Relaxed crystal structures

Si15C13O4 (I-4m2), relaxed in r2SCAN+rVV10:
{"group": "I-4m2", "cell": {"a": 3.049, "c": 69.566}, "sites": [["Si", "2a", 0, 0, 0], ["C", "4f", 0, 0.5, 0.0157], ["Si", "4e", 0, 0, 0.5314], ["C", "4f", 0, 0.5, 0.5472], ["Si", "4e", 0, 0, 0.0629], ["C", "4f", 0, 0.5, 0.0786], ["Si", "4e", 0, 0, 0.5939], ["O", "4f", 0, 0.5, 0.6046], ["O", "4f", 0, 0.5, 0.1297], ["Si", "4e", 0, 0, 0.1404], ["C", "4f", 0, 0.5, 0.6556], ["Si", "4e", 0, 0, 0.6714], ["C", "4f", 0, 0.5, 0.1871], ["Si", "4e", 0, 0, 0.2028], ["C", "4f", 0, 0.5, 0.7186], ["Si", "4e", 0, 0, 0.7343], ["C", "2c", 0, 0.5, 0.25]]}

Al2Si9C9O4 (P3m1), relaxed in r2SCAN+rVV10:
{"group": "P3m1", "cell": {"a": 3.042, "c": 29.831}, "sites": [["C", "1a", 0, 0, 0.0271], ["Si", "1b", "1/3", "2/3", 0.0489], ["C", "1b", "1/3", "2/3", 0.1119], ["Si", "1c", "2/3", "1/3", 0.1332], ["C", "1c", "2/3", "1/3", 0.1963], ["Si", "1a", 0, 0, 0.2176], ["C", "1a", 0, 0, 0.2807], ["Si", "1b", "1/3", "2/3", 0.302], ["C", "1b", "1/3", "2/3", 0.3652], ["Si", "1c", "2/3", "1/3", 0.386], ["O", "1c", "2/3", "1/3", 0.4414], ["Al", "1a", 0, 0, 0.4836], ["O", "1b", "1/3", "2/3", 0.5033], ["O", "1a", 0, 0, 0.581], ["Al", "1b", "1/3", "2/3", 0.6007], ["O", "1c", "2/3", "1/3", 0.6429], ["Si", "1c", "2/3", "1/3", 0.6983], ["C", "1a", 0, 0, 0.7191], ["Si", "1a", 0, 0, 0.7823], ["C", "1b", "1/3", "2/3", 0.8036], ["Si", "1b", "1/3", "2/3", 0.8667], ["C", "1c", "2/3", "1/3", 0.888], ["Si", "1c", "2/3", "1/3", 0.951], ["C", "1a", 0, 0, 0.9728]]}

Sc2Si9C9O4 (P3m1), relaxed in r2SCAN+rVV10:
{"group": "P3m1", "cell": {"a": 3.107, "c": 30.256}, "sites": [["C", "1a", 0, 0, 0.0266], ["Si", "1b", "1/3", "2/3", 0.0478], ["C", "1b", "1/3", "2/3", 0.1101], ["Si", "1c", "2/3", "1/3", 0.1306], ["C", "1c", "2/3", "1/3", 0.1929], ["Si", "1a", 0, 0, 0.2134], ["C", "1a", 0, 0, 0.2758], ["Si", "1b", "1/3", "2/3", 0.2963], ["C", "1b", "1/3", "2/3", 0.3588], ["Si", "1c", "2/3", "1/3", 0.3788], ["O", "1c", "2/3", "1/3", 0.4333], ["Sc", "1a", 0, 0, 0.4782], ["O", "1b", "1/3", "2/3", 0.504], ["O", "1a", 0, 0, 0.5782], ["Sc", "1b", "1/3", "2/3", 0.604], ["O", "1c", "2/3", "1/3", 0.6489], ["Si", "1c", "2/3", "1/3", 0.7034], ["C", "1a", 0, 0, 0.7234], ["Si", "1a", 0, 0, 0.7859], ["C", "1b", "1/3", "2/3", 0.8064], ["Si", "1b", "1/3", "2/3", 0.8688], ["C", "1c", "2/3", "1/3", 0.8893], ["Si", "1c", "2/3", "1/3", 0.9516], ["C", "1a", 0, 0, 0.9728]]}

Sc2Al2Si11C11O6 (P3m1), relaxed in r2SCAN+rVV10:
{"group": "P3m1", "cell": {"a": 3.099, "c": 40.433}, "sites": [["O", "1c", "2/3", "1/3", 0.0235], ["Al", "1a", 0, 0, 0.0358], ["C", "1a", 0, 0, 0.0838], ["Si", "1b", "1/3", "2/3", 0.0991], ["C", "1b", "1/3", "2/3", 0.1458], ["Si", "1c", "2/3", "1/3", 0.1612], ["C", "1c", "2/3", "1/3", 0.2078], ["Si", "1a", 0, 0, 0.2233], ["C", "1a", 0, 0, 0.2699], ["Si", "1b", "1/3", "2/3", 0.2853], ["C", "1b", "1/3", "2/3", 0.3319], ["Si", "1c", "2/3", "1/3", 0.3474], ["C", "1c", "2/3", "1/3", 0.3941], ["Si", "1a", 0, 0, 0.4091], ["O", "1a", 0, 0, 0.4499], ["Sc", "1b", "1/3", "2/3", 0.4836], ["O", "1c", "2/3", "1/3", 0.503], ["O", "1b", "1/3", "2/3", 0.5593], ["Sc", "1c", "2/3", "1/3", 0.5787], ["O", "1a", 0, 0, 0.6124], ["Si", "1a", 0, 0, 0.6531], ["C", "1b", "1/3", "2/3", 0.6682], ["Si", "1b", "1/3", "2/3", 0.7149], ["C", "1c", "2/3", "1/3", 0.7303], ["Si", "1c", "2/3", "1/3", 0.777], ["C", "1a", 0, 0, 0.7924], ["Si", "1a", 0, 0, 0.839], ["C", "1b", "1/3", "2/3", 0.8544], ["Si", "1b", "1/3", "2/3", 0.9011], ["C", "1c", "2/3", "1/3", 0.9164], ["Al", "1c", "2/3", "1/3", 0.9644], ["O", "1a", 0, 0, 0.9767]]}

Mg2Si5C5O4 (P3m1), relaxed in r2SCAN+rVV10:
{"group": "P3m1", "cell": {"a": 3.071, "c": 19.244}, "sites": [["Mg", "1a", 0, 0, 0], ["O", "1b", "1/3", "2/3", 0.0565], ["Si", "1b", "1/3", "2/3", 0.1422], ["C", "1c", "2/3", "1/3", 0.175], ["C", "1c", "2/3", "1/3", 0.2599], ["Si", "1a", 0, 0, 0.2926], ["O", "1a", 0, 0, 0.3784], ["Mg", "1b", "1/3", "2/3", 0.4348], ["O", "1c", "2/3", "1/3", 0.4912], ["Si", "1c", "2/3", "1/3", 0.577], ["C", "1a", 0, 0, 0.6097], ["C", "1a", 0, 0, 0.6944], ["Si", "1b", "1/3", "2/3", 0.728], ["C", "1b", "1/3", "2/3", 0.8259], ["Si", "1c", "2/3", "1/3", 0.8579], ["O", "1c", "2/3", "1/3", 0.9436]]}

Ga2Al2Si11C11O6 (P3m1), relaxed in r2SCAN+rVV10:
{"group": "P3m1", "cell": {"a": 3.061, "c": 40.591}, "sites": [["O", "1c", "2/3", "1/3", 0.0239], ["Al", "1a", 0, 0, 0.0373], ["C", "1a", 0, 0, 0.085], ["Si", "1b", "1/3", "2/3", 0.1004], ["C", "1b", "1/3", "2/3", 0.1468], ["Si", "1c", "2/3", "1/3", 0.1624], ["C", "1c", "2/3", "1/3", 0.2088], ["Si", "1a", 0, 0, 0.2243], ["C", "1a", 0, 0, 0.2707], ["Si", "1b", "1/3", "2/3", 0.2863], ["C", "1b", "1/3", "2/3", 0.3326], ["Si", "1c", "2/3", "1/3", 0.3482], ["C", "1c", "2/3", "1/3", 0.3947], ["Si", "1a", 0, 0, 0.4099], ["O", "1a", 0, 0, 0.4506], ["Ga", "1b", "1/3", "2/3", 0.4826], ["O", "1c", "2/3", "1/3", 0.4993], ["O", "1b", "1/3", "2/3", 0.557], ["Ga", "1c", "2/3", "1/3", 0.5737], ["O", "1a", 0, 0, 0.6057], ["Si", "1a", 0, 0, 0.6464], ["C", "1b", "1/3", "2/3", 0.6615], ["Si", "1b", "1/3", "2/3", 0.708], ["C", "1c", "2/3", "1/3", 0.7236], ["Si", "1c", "2/3", "1/3", 0.77], ["C", "1a", 0, 0, 0.7855], ["Si", "1a", 0, 0, 0.8319], ["C", "1b", "1/3", "2/3", 0.8475], ["Si", "1b", "1/3", "2/3", 0.8939], ["C", "1c", "2/3", "1/3", 0.9093], ["Al", "1c", "2/3", "1/3", 0.957], ["O", "1a", 0, 0, 0.9704]]}

In2Si9C9O4 (P3m1), no spin, relaxed in r2SCAN+rVV10:
{"group": "P3m1", "cell": {"a": 3.126, "c": 30.664}, "sites": [["C", "1a", 0, 0, 0.0266], ["Si", "1b", "1/3", "2/3", 0.0474], ["C", "1b", "1/3", "2/3", 0.1089], ["Si", "1c", "2/3", "1/3", 0.1291], ["C", "1c", "2/3", "1/3", 0.1906], ["Si", "1a", 0, 0, 0.2108], ["C", "1a", 0, 0, 0.2723], ["Si", "1b", "1/3", "2/3", 0.2925], ["C", "1b", "1/3", "2/3", 0.3542], ["Si", "1c", "2/3", "1/3", 0.3738], ["O", "1c", "2/3", "1/3", 0.4276], ["In", "1a", 0, 0, 0.4744], ["O", "1b", "1/3", "2/3", 0.5037], ["O", "1a", 0, 0, 0.578], ["In", "1b", "1/3", "2/3", 0.6074], ["O", "1c", "2/3", "1/3", 0.6542], ["Si", "1c", "2/3", "1/3", 0.708], ["C", "1a", 0, 0, 0.7276], ["Si", "1a", 0, 0, 0.7893], ["C", "1b", "1/3", "2/3", 0.8095], ["Si", "1b", "1/3", "2/3", 0.871], ["C", "1c", "2/3", "1/3", 0.8911], ["Si", "1c", "2/3", "1/3", 0.9526], ["C", "1a", 0, 0, 0.9734]]}

In2Al2Si11C11O6 (P3m1), relaxed in r2SCAN+rVV10:
{"group": "P3m1", "cell": {"a": 3.117, "c": 40.689}, "sites": [["O", "1c", "2/3", "1/3", 0.0228], ["Al", "1a", 0, 0, 0.0346], ["C", "1a", 0, 0, 0.0823], ["Si", "1b", "1/3", "2/3", 0.0974], ["C", "1b", "1/3", "2/3", 0.1438], ["Si", "1c", "2/3", "1/3", 0.159], ["C", "1c", "2/3", "1/3", 0.2054], ["Si", "1a", 0, 0, 0.2206], ["C", "1a", 0, 0, 0.267], ["Si", "1b", "1/3", "2/3", 0.2822], ["C", "1b", "1/3", "2/3", 0.3286], ["Si", "1c", "2/3", "1/3", 0.3438], ["C", "1c", "2/3", "1/3", 0.3903], ["Si", "1a", 0, 0, 0.4051], ["O", "1a", 0, 0, 0.4457], ["In", "1b", "1/3", "2/3", 0.481], ["O", "1c", "2/3", "1/3", 0.5033], ["O", "1b", "1/3", "2/3", 0.5597], ["In", "1c", "2/3", "1/3", 0.582], ["O", "1a", 0, 0, 0.6174], ["Si", "1a", 0, 0, 0.6579], ["C", "1b", "1/3", "2/3", 0.6727], ["Si", "1b", "1/3", "2/3", 0.7192], ["C", "1c", "2/3", "1/3", 0.7345], ["Si", "1c", "2/3", "1/3", 0.7808], ["C", "1a", 0, 0, 0.7961], ["Si", "1a", 0, 0, 0.8424], ["C", "1b", "1/3", "2/3", 0.8576], ["Si", "1b", "1/3", "2/3", 0.904], ["C", "1c", "2/3", "1/3", 0.9191], ["Al", "1c", "2/3", "1/3", 0.9669], ["O", "1a", 0, 0, 0.9787]]}
